Relaxed structures: ScPd4As2

In ScPd4As2, one As atom in 8 was replaced by Si, P or Pb. All runs used one cell of 28 atoms, in which the atoms and the lattice relaxed.

ScPd4As2 (P42/mnm), relaxed in r2SCAN+SOC:
{"group": "P4_2/mnm", "cell": {"a": 7.612, "c": 4.023}, "sites": [["As", "4f", 0.2338, 0.7662, 0.5], ["Pd", "8i", 0.0747, 0.3273, 0.5], ["Sc", "2a", 0, 0, 0]]}

ScPd4As2 (P42/mnm), relaxed in HSE06:
{"group": "P4_2/mnm", "cell": {"a": 7.584, "c": 4.029}, "sites": [["As", "4f", 0.2384, 0.7616, 0.5], ["Pd", "8i", 0.0733, 0.326, 0.5], ["Sc", "2a", 0, 0, 0]]}

Si substituting for As in ScPd4As2 (P42/mnm), 1 in 8, relaxed in r2SCAN:
{"group": "Imm2", "cell": {"a": 7.922, "b": 10.724, "c": 10.901}, "sites": [["As", "2a", 0, 0, 0.7213], ["As", "2b", 0, 0.5, 0.2425], ["As", "2b", 0, 0.5, 0.7603], ["As", "8e", 0.2481, 0.2282, 0.0007], ["Pd", "4d", 0, 0.1867, 0.3782], ["Pd", "4d", 0, 0.2093, 0.6267], ["Pd", "4d", 0, 0.3034, 0.8724], ["Pd", "4d", 0, 0.3085, 0.1226], ["Pd", "8e", 0.2376, 0.1255, 0.2035], ["Pd", "8e", 0.2497, 0.1274, 0.7999], ["Sc", "2a", 0, 0, 0.9861], ["Sc", "2b", 0, 0.5, 0.506], ["Sc", "4c", 0.2472, 0, 0.5018], ["Si", "2a", 0, 0, 0.2635]]}

Si substituting for As in ScPd4As2 (P42/mnm), 1 in 8, relaxed in PBEsol:
{"group": "Imm2", "cell": {"a": 7.892, "b": 10.654, "c": 10.756}, "sites": [["As", "2a", 0, 0, 0.7251], ["As", "2b", 0, 0.5, 0.2311], ["As", "2b", 0, 0.5, 0.7661], ["As", "8e", 0.2497, 0.2732, 0.5006], ["Pd", "4d", 0, 0.1912, 0.3769], ["Pd", "4d", 0, 0.208, 0.6269], ["Pd", "4d", 0, 0.2978, 0.8733], ["Pd", "4d", 0, 0.2982, 0.1242], ["Pd", "8e", 0.2418, 0.125, 0.2061], ["Pd", "8e", 0.248, 0.3732, 0.2969], ["Sc", "2a", 0, 0, 0.9903], ["Sc", "2b", 0, 0.5, 0.5034], ["Sc", "4c", 0.2498, 0.5, 0.0004], ["Si", "2a", 0, 0, 0.266]]}

Si substituting for As in ScPd4As2 (P42/mnm), 1 in 8, relaxed in r2SCAN+SOC:
{"group": "Imm2", "cell": {"a": 7.912, "b": 10.725, "c": 10.913}, "sites": [["As", "2a", 0, 0, 0.7203], ["As", "2b", 0, 0.5, 0.2428], ["As", "2b", 0, 0.5, 0.7597], ["As", "8e", 0.248, 0.2276, 0.0007], ["Pd", "4d", 0, 0.1867, 0.3785], ["Pd", "4d", 0, 0.2098, 0.6266], ["Pd", "4d", 0, 0.304, 0.8726], ["Pd", "4d", 0, 0.3089, 0.1225], ["Pd", "8e", 0.2373, 0.1256, 0.2036], ["Pd", "8e", 0.2493, 0.1275, 0.7997], ["Sc", "2a", 0, 0, 0.986], ["Sc", "2b", 0, 0.5, 0.5058], ["Sc", "4c", 0.2468, 0, 0.5023], ["Si", "2a", 0, 0, 0.2641]]}

Si substituting for As in ScPd4As2 (P42/mnm), 1 in 8, relaxed in HSE06:
{"group": "Imm2", "cell": {"a": 7.876, "b": 10.672, "c": 10.964}, "sites": [["As", "2a", 0, 0, 0.7172], ["As", "2b", 0, 0.5, 0.2562], ["As", "2b", 0, 0.5, 0.7533], ["As", "8e", 0.245, 0.2307, 0.0004], ["Pd", "4d", 0, 0.1845, 0.3796], ["Pd", "4d", 0, 0.2133, 0.6253], ["Pd", "4d", 0, 0.3082, 0.8717], ["Pd", "4d", 0, 0.3194, 0.1206], ["Pd", "8e", 0.2341, 0.1264, 0.2017], ["Pd", "8e", 0.2468, 0.1278, 0.8011], ["Sc", "2a", 0, 0, 0.9811], ["Sc", "2b", 0, 0.5, 0.508], ["Sc", "4c", 0.2429, 0, 0.5083], ["Si", "2a", 0, 0, 0.2603]]}

P substituting for As in ScPd4As2 (P42/mnm), 1 in 8, relaxed in r2SCAN:
{"group": "Imm2", "cell": {"a": 7.834, "b": 10.644, "c": 11.159}, "sites": [["As", "2a", 0, 0, 0.7389], ["As", "2b", 0, 0.5, 0.2393], ["As", "2b", 0, 0.5, 0.7537], ["As", "8e", 0.2441, 0.268, 0.4963], ["P", "2a", 0, 0, 0.2262], ["Pd", "4d", 0, 0.1368, 0.3881], ["Pd", "4d", 0, 0.203, 0.6278], ["Pd", "4d", 0, 0.3062, 0.1178], ["Pd", "4d", 0, 0.309, 0.8719], ["Pd", "8e", 0.2407, 0.1278, 0.1957], ["Pd", "8e", 0.2443, 0.3688, 0.3007], ["Sc", "2a", 0, 0, 0.9885], ["Sc", "2b", 0, 0.5, 0.5006], ["Sc", "4c", 0.2469, 0, 0.5355]]}

P substituting for As in ScPd4As2 (P42/mnm), 1 in 8, relaxed in PBEsol:
{"group": "Imm2", "cell": {"a": 7.798, "b": 10.574, "c": 10.992}, "sites": [["As", "2a", 0, 0, 0.7382], ["As", "2b", 0, 0.5, 0.2298], ["As", "2b", 0, 0.5, 0.7671], ["As", "8e", 0.2414, 0.2686, 0.4966], ["P", "2a", 0, 0, 0.2256], ["Pd", "4d", 0, 0.141, 0.3861], ["Pd", "4d", 0, 0.202, 0.6287], ["Pd", "4d", 0, 0.2971, 0.1194], ["Pd", "4d", 0, 0.2992, 0.8728], ["Pd", "8e", 0.2414, 0.3703, 0.2992], ["Pd", "8e", 0.2453, 0.1269, 0.1984], ["Sc", "2a", 0, 0, 0.9889], ["Sc", "2b", 0, 0.5, 0.5037], ["Sc", "4c", 0.2471, 0.5, 0.028]]}

P substituting for As in ScPd4As2 (P42/mnm), 1 in 8, relaxed in r2SCAN+SOC:
{"group": "Imm2", "cell": {"a": 7.829, "b": 10.648, "c": 11.16}, "sites": [["As", "2a", 0, 0, 0.7389], ["As", "2b", 0, 0.5, 0.239], ["As", "2b", 0, 0.5, 0.754], ["As", "8e", 0.2441, 0.2682, 0.4962], ["P", "2a", 0, 0, 0.2261], ["Pd", "4d", 0, 0.1369, 0.388], ["Pd", "4d", 0, 0.2029, 0.6278], ["Pd", "4d", 0, 0.3059, 0.1179], ["Pd", "4d", 0, 0.309, 0.872], ["Pd", "8e", 0.2409, 0.1278, 0.1958], ["Pd", "8e", 0.2443, 0.3688, 0.3006], ["Sc", "2a", 0, 0, 0.9885], ["Sc", "2b", 0, 0.5, 0.5005], ["Sc", "4c", 0.2471, 0, 0.5355]]}

P substituting for As in ScPd4As2 (P42/mnm), 1 in 8, relaxed in HSE06:
{"group": "Imm2", "cell": {"a": 7.486, "b": 10.776, "c": 11.452}, "sites": [["As", "2a", 0, 0, 0.7498], ["As", "2b", 0, 0.5, 0.2266], ["As", "2b", 0, 0.5, 0.7606], ["As", "8e", 0.2407, 0.2683, 0.4954], ["P", "2a", 0, 0, 0.2282], ["Pd", "4d", 0, 0.1346, 0.3863], ["Pd", "4d", 0, 0.1896, 0.6258], ["Pd", "4d", 0, 0.3044, 0.1159], ["Pd", "4d", 0, 0.3138, 0.8764], ["Pd", "8e", 0.2347, 0.3673, 0.3056], ["Pd", "8e", 0.2465, 0.1267, 0.1895], ["Sc", "2a", 0, 0, 0.9922], ["Sc", "2b", 0, 0.5, 0.4985], ["Sc", "4c", 0.2459, 0, 0.5368]]}

Pb substituting for As in ScPd4As2 (P42/mnm), 1 in 8, relaxed in r2SCAN:
{"group": "Imm2", "cell": {"a": 8.094, "b": 10.833, "c": 10.895}, "sites": [["As", "2a", 0, 0, 0.7233], ["As", "2b", 0, 0.5, 0.2373], ["As", "2b", 0, 0.5, 0.7547], ["As", "8e", 0.2437, 0.2343, 0.9974], ["Pb", "2a", 0, 0, 0.2946], ["Pd", "4d", 0, 0.2008, 0.6188], ["Pd", "4d", 0, 0.234, 0.3728], ["Pd", "4d", 0, 0.2972, 0.1281], ["Pd", "4d", 0, 0.311, 0.8761], ["Pd", "8e", 0.2383, 0.1254, 0.7964], ["Pd", "8e", 0.2419, 0.3711, 0.6948], ["Sc", "2a", 0, 0, 0.9927], ["Sc", "2b", 0, 0.5, 0.4902], ["Sc", "4c", 0.2369, 0.5, 0.0307]]}

Pb substituting for As in ScPd4As2 (P42/mnm), 1 in 8, relaxed in PBEsol:
{"group": "Imm2", "cell": {"a": 8.056, "b": 10.753, "c": 10.749}, "sites": [["As", "2a", 0, 0, 0.2793], ["As", "2b", 0, 0.5, 0.2319], ["As", "2b", 0, 0.5, 0.7651], ["As", "8e", 0.2452, 0.2305, 0.002], ["Pb", "2a", 0, 0, 0.7023], ["Pd", "4d", 0, 0.2037, 0.3805], ["Pd", "4d", 0, 0.2355, 0.6274], ["Pd", "4d", 0, 0.294, 0.8731], ["Pd", "4d", 0, 0.2989, 0.1255], ["Pd", "8e", 0.2407, 0.3718, 0.3007], ["Pd", "8e", 0.2412, 0.1248, 0.2085], ["Sc", "2a", 0, 0, 0.0082], ["Sc", "2b", 0, 0.5, 0.5044], ["Sc", "4c", 0.2346, 0.5, 0.9755]]}

Pb substituting for As in ScPd4As2 (P42/mnm), 1 in 8, relaxed in r2SCAN+SOC:
{"group": "Imm2", "cell": {"a": 8.091, "b": 10.836, "c": 10.886}, "sites": [["As", "2a", 0, 0, 0.7216], ["As", "2b", 0, 0.5, 0.2379], ["As", "2b", 0, 0.5, 0.7536], ["As", "8e", 0.2434, 0.234, 0.9974], ["Pb", "2a", 0, 0, 0.297], ["Pd", "4d", 0, 0.2024, 0.619], ["Pd", "4d", 0, 0.2349, 0.3726], ["Pd", "4d", 0, 0.2985, 0.1279], ["Pd", "4d", 0, 0.3116, 0.8758], ["Pd", "8e", 0.2376, 0.1253, 0.7963], ["Pd", "8e", 0.2433, 0.3712, 0.6951], ["Sc", "2a", 0, 0, 0.9938], ["Sc", "2b", 0, 0.5, 0.4903], ["Sc", "4c", 0.2379, 0.5, 0.03]]}

Pb substituting for As in ScPd4As2 (P42/mnm), 1 in 8, relaxed in HSE06:
{"group": "Imm2", "cell": {"a": 8.055, "b": 10.801, "c": 10.936}, "sites": [["As", "2a", 0, 0, 0.7266], ["As", "2b", 0, 0.5, 0.2418], ["As", "2b", 0, 0.5, 0.7449], ["As", "8e", 0.243, 0.2378, 0.9969], ["Pb", "2a", 0, 0, 0.2913], ["Pd", "4d", 0, 0.1972, 0.616], ["Pd", "4d", 0, 0.2336, 0.3721], ["Pd", "4d", 0, 0.2987, 0.1279], ["Pd", "4d", 0, 0.3199, 0.8776], ["Pd", "8e", 0.2355, 0.1256, 0.7994], ["Pd", "8e", 0.241, 0.3701, 0.6923], ["Sc", "2a", 0, 0, 0.9926], ["Sc", "2b", 0, 0.5, 0.4874], ["Sc", "4c", 0.2353, 0.5, 0.0369]]}
